Relaxed structures from a DFT study of the reaction O-SiMe3* + GaMe3 → O-GaMe2* + SiMe4 (inhibitor's displacement; following O-H* + SiMe3(NMe2) → O-SiMe3* + HNMe2; the grafted Si is bonded to one O of the surface) on α-cristobalite SiO2(101) with 4.9 single silanols per nm²

They can include metastable forms and reference structures, such as a clean host or a free molecule. Learned potentials proposed many of the starting structures, and made any amorphous part.

A slab (C2GaH21O64Si32), relaxed in r2SCAN+rVV10 with the first 40 atoms held:
120
Lattice="12.8567 0 0 -2.0524 12.6918 0 0 0 27.5" pbc="T T F"
H 7.08 2.814 6
H 3.353 5.987 6
H -0.375 9.16 6
H 8.755 12.333 6
H 1.73 0.184 6.474
H 10.859 3.357 6.474
H 7.132 6.53 6.474
H 3.405 9.703 6.474
O 5.86 1.102 7.332
O 2.133 4.275 7.332
O 11.262 7.448 7.332
O 7.535 10.621 7.332
Si 6.589 2.542 7.355
Si 2.862 5.715 7.355
Si -0.866 8.888 7.355
Si 8.264 12.061 7.355
Si 2.254 0.294 7.843
O 9.266 0.518 7.774
Si 11.383 3.467 7.843
O 5.539 3.691 7.774
Si 7.656 6.64 7.843
O 1.812 6.864 7.774
Si 3.929 9.813 7.843
O 10.942 10.037 7.774
O 0 2.816 7.898
O 9.129 5.989 7.898
O 5.402 9.162 7.898
O 1.675 12.335 7.898
Si 5.232 0.017 8.345
O 2.383 1.84 8.29
Si 1.505 3.19 8.345
O 11.512 5.013 8.29
Si 10.634 6.363 8.345
O 7.785 8.186 8.29
Si 6.907 9.536 8.345
O 4.058 11.358 8.29
O 7.806 2.577 8.414
O 4.078 5.75 8.414
O 0.351 8.923 8.414
O 9.48 12.096 8.414
Si 9.105 1.719 8.856
O 10.408 2.673 8.866
Si 5.376 4.893 8.859
O 6.681 5.845 8.865
Si 1.645 8.067 8.853
O 2.958 9.011 8.865
Si 10.782 11.239 8.853
O -0.775 12.197 8.862
O 5.267 0.65 9.826
O 1.531 3.836 9.819
O 10.642 6.994 9.829
O 6.965 10.149 9.833
O 8.908 1.157 10.363
O 5.171 4.358 10.374
O 1.398 7.522 10.353
O 10.6 10.672 10.352
O 0.047 2.171 11.209
Si 0.845 3.581 11.25
O 5.497 8.477 11.243
O 1.765 11.64 11.207
Si 4.577 0.371 11.254
O 9.19 5.327 11.25
Si 9.974 6.749 11.272
Si 6.301 9.886 11.271
O 3.563 1.583 11.581
O -0.167 4.791 11.585
O 8.96 7.956 11.617
O 5.266 11.097 11.561
Si 9.372 1.352 11.905
Si 5.613 4.529 11.925
Si 1.881 7.71 11.885
Si 11.078 10.889 11.887
O 3.353 7.06 12.041
O -0.312 10.28 12.139
O 10.85 0.766 12.152
O 7.096 3.947 12.158
O 9.446 2.911 12.314
O 2.027 9.253 12.33
O -1.675 12.46 12.258
O 5.751 0.391 12.382
Si 12.402 1.142 12.365
O 2.003 3.578 12.378
Si 8.645 4.311 12.397
O 5.688 6.082 12.384
O 11.137 6.759 12.395
Si 4.876 7.476 12.351
O 7.424 9.905 12.428
Si 1.235 10.675 12.425
Si 3.308 2.691 12.734
Si -0.403 5.894 12.75
Si 5.018 12.217 12.691
O 8.333 0.517 12.84
O 4.578 3.689 12.846
O 0.862 6.898 12.848
Si 8.781 9.076 12.785
O 10.009 10.124 12.822
O 5.033 8.317 13.748
O -0.217 1.856 13.815
O 1.515 11.441 13.798
O 8.852 5.018 13.851
H 0.69 1.806 14.15
O 2.935 1.931 14.124
H 5.008 10.454 14.076
O 4.682 11.372 14.086
H 3.232 1.013 14.204
H -0.444 4.225 14.242
H 9.758 5.032 14.19
O -0.735 5.141 14.154
O 8.649 8.376 14.234
H 8.528 7.421 14.258
H 4.686 7.932 14.557
H 2.644 8.774 15.076
Ga 2.769 11.318 15.176
H 5.335 1.123 15.381
C 2.883 9.493 15.86
C 5.012 0.342 16.072
H 3.868 9.279 16.281
H 4.076 0.667 16.529
H 2.154 9.362 16.662
H 5.761 0.26 16.861

A slab (C2GaH21O64Si32), relaxed in r2SCAN+rVV10 with the first 40 atoms held:
120
Lattice="12.8567 0 0 -2.0524 12.6918 0 0 0 27.5" pbc="T T F"
H 7.08 2.814 6
H 3.353 5.987 6
H -0.375 9.16 6
H 8.755 12.333 6
H 1.73 0.184 6.474
H 10.859 3.357 6.474
H 7.132 6.53 6.474
H 3.405 9.703 6.474
O 5.86 1.102 7.332
O 2.133 4.275 7.332
O 11.262 7.448 7.332
O 7.535 10.621 7.332
Si 6.589 2.542 7.355
Si 2.862 5.715 7.355
Si -0.866 8.888 7.355
Si 8.264 12.061 7.355
Si 2.254 0.294 7.843
O 9.266 0.518 7.774
Si 11.383 3.467 7.843
O 5.539 3.691 7.774
Si 7.656 6.64 7.843
O 1.812 6.864 7.774
Si 3.929 9.813 7.843
O 10.942 10.037 7.774
O 0 2.816 7.898
O 9.129 5.989 7.898
O 5.402 9.162 7.898
O 1.675 12.335 7.898
Si 5.232 0.017 8.345
O 2.383 1.84 8.29
Si 1.505 3.19 8.345
O 11.512 5.013 8.29
Si 10.634 6.363 8.345
O 7.785 8.186 8.29
Si 6.907 9.536 8.345
O 4.058 11.358 8.29
O 7.806 2.577 8.414
O 4.078 5.75 8.414
O 0.351 8.923 8.414
O 9.48 12.096 8.414
Si 9.105 1.718 8.855
O 10.407 2.674 8.865
Si 5.377 4.892 8.857
O 6.681 5.846 8.864
Si 1.651 8.068 8.858
O 2.956 9.018 8.862
Si 10.78 11.237 8.854
O -0.777 12.195 8.862
O 5.254 0.657 9.824
O 1.512 3.835 9.821
O 10.642 6.995 9.829
O 6.948 10.183 9.817
O 8.912 1.147 10.359
O 5.181 4.336 10.363
O 1.461 7.525 10.368
O 10.583 10.662 10.35
O 0.02 2.202 11.245
O 5.464 8.508 11.198
Si 6.248 9.925 11.237
O 1.698 11.7 11.212
Si 4.545 0.412 11.251
Si 0.823 3.61 11.257
O 9.172 5.349 11.26
Si 9.961 6.767 11.268
O 5.214 11.132 11.537
O 3.556 1.648 11.567
O -0.177 4.836 11.581
O 8.946 7.983 11.588
Si 9.36 1.355 11.903
Si 5.622 4.544 11.91
Si 1.903 7.762 11.912
Si 11.05 10.886 11.888
O 10.833 0.768 12.178
O 7.095 3.949 12.177
O 3.379 7.158 12.178
O -0.343 10.282 12.155
O -1.705 12.459 12.24
O 9.447 2.918 12.288
O 5.728 6.11 12.298
O 2.016 9.318 12.312
O 5.715 0.422 12.384
Si 12.386 1.147 12.385
O 1.984 3.626 12.383
Si 8.646 4.315 12.401
O 11.114 6.796 12.402
Si 4.933 7.51 12.37
O 7.384 9.961 12.387
Si 1.197 10.719 12.43
Si 3.297 2.746 12.73
Si -0.409 5.944 12.743
Si 8.716 9.106 12.736
Si 4.98 12.243 12.684
O 8.303 0.534 12.83
O 4.566 3.746 12.844
O 0.85 6.953 12.841
O 9.978 10.11 12.827
O -0.214 1.821 13.847
O 5.213 8.264 13.797
O 1.467 11.481 13.804
O 8.89 4.998 13.861
O 2.917 1.985 14.117
H 6.118 8.186 14.134
H 4.968 10.483 14.091
O 4.647 11.401 14.078
H 3.268 1.093 14.243
H 0.704 1.789 14.155
H 9.798 4.958 14.19
O -0.751 5.204 14.153
O 8.355 8.381 14.151
H -0.354 4.341 14.316
H 8.748 7.519 14.326
H 2.851 8.802 15.028
Ga 2.713 11.343 15.191
H 5.319 1.146 15.356
C 2.844 9.518 15.848
C 4.976 0.382 16.057
H 4.047 0.735 16.509
H 1.977 9.304 16.477
H 3.74 9.363 16.45
H 5.722 0.302 16.85

A slab (C2GaH21O64Si32), relaxed in r2SCAN+rVV10 with the first 40 atoms held:
120
Lattice="12.8567 0 0 -2.0524 12.6918 0 0 0 27.5" pbc="T T F"
H 7.08 2.814 6
H 3.353 5.987 6
H -0.375 9.16 6
H 8.755 12.333 6
H 1.73 0.184 6.474
H 10.859 3.357 6.474
H 7.132 6.53 6.474
H 3.405 9.703 6.474
O 5.86 1.102 7.332
O 2.133 4.275 7.332
O 11.262 7.448 7.332
O 7.535 10.621 7.332
Si 6.589 2.542 7.355
Si 2.862 5.715 7.355
Si -0.866 8.888 7.355
Si 8.264 12.061 7.355
Si 2.254 0.294 7.843
O 9.266 0.518 7.774
Si 11.383 3.467 7.843
O 5.539 3.691 7.774
Si 7.656 6.64 7.843
O 1.812 6.864 7.774
Si 3.929 9.813 7.843
O 10.942 10.037 7.774
O 0 2.816 7.898
O 9.129 5.989 7.898
O 5.402 9.162 7.898
O 1.675 12.335 7.898
Si 5.232 0.017 8.345
O 2.383 1.84 8.29
Si 1.505 3.19 8.345
O 11.512 5.013 8.29
Si 10.634 6.363 8.345
O 7.785 8.186 8.29
Si 6.907 9.536 8.345
O 4.058 11.358 8.29
O 7.806 2.577 8.414
O 4.078 5.75 8.414
O 0.351 8.923 8.414
O 9.48 12.096 8.414
Si 9.101 1.72 8.845
Si 5.38 4.893 8.848
O 10.409 2.67 8.866
O 6.68 5.849 8.864
Si 1.649 8.066 8.859
O 2.956 9.015 8.863
Si 10.779 11.238 8.854
O -0.776 12.196 8.864
O 5.259 0.651 9.827
O 1.554 3.802 9.84
O 10.667 7.009 9.821
O 6.921 10.166 9.829
O 8.86 1.147 10.332
O 5.205 4.307 10.346
O 1.444 7.509 10.364
O 10.578 10.679 10.357
O 0.074 2.145 11.237
O 9.238 5.322 11.224
O 1.796 11.623 11.224
Si 4.617 0.348 11.273
Si 0.892 3.54 11.283
Si 10.01 6.746 11.264
O 5.494 8.513 11.288
Si 6.275 9.932 11.287
O 3.566 1.538 11.624
O -0.107 4.756 11.629
O 8.989 7.941 11.618
O 5.267 11.144 11.627
Si 9.393 1.336 11.844
Si 5.705 4.526 11.869
Si 1.935 7.699 11.9
Si 11.08 10.853 11.887
O 10.853 0.665 11.978
O 7.174 3.913 12.123
O 3.406 7.06 12.087
O -0.303 10.248 12.088
O 9.561 2.898 12.228
Si 12.366 1.091 12.328
O 5.791 6.084 12.258
O 2.046 9.244 12.333
O -1.685 12.417 12.317
O 5.777 0.408 12.395
O 2.042 3.492 12.43
Si 8.727 4.276 12.357
O 11.178 6.751 12.384
Si 4.939 7.455 12.389
O 7.457 9.945 12.391
Si 1.237 10.649 12.416
Si 3.412 2.695 12.726
O 8.371 0.592 12.841
O 4.656 3.717 12.813
Si -0.362 5.89 12.757
Si 8.764 9.071 12.761
O 10.043 10.06 12.845
Si 5.063 12.268 12.782
O 0.905 6.884 12.853
O 12.498 1.856 13.765
O 8.954 4.949 13.825
O 1.492 11.364 13.811
O 5.062 8.075 13.881
H 9.866 4.938 14.149
O 3.317 1.954 14.212
O -0.725 5.16 14.17
H 5.943 8.297 14.203
O 8.434 8.359 14.185
H -0.39 4.263 14.281
H 8.728 7.45 14.304
O 4.936 11.61 14.252
H 4.169 11.047 14.4
H 12.618 1.301 14.541
H 3.922 2.333 14.86
H -1.435 12.15 14.867
Ga 1.085 12.529 15.162
H 5.543 0.539 15.697
C -0.793 12.469 15.687
H 0.939 0.743 16.086
C 4.677 0.239 16.286
H -0.908 11.74 16.493
H 2.914 12.043 16.853
H 4.442 1.021 17.012
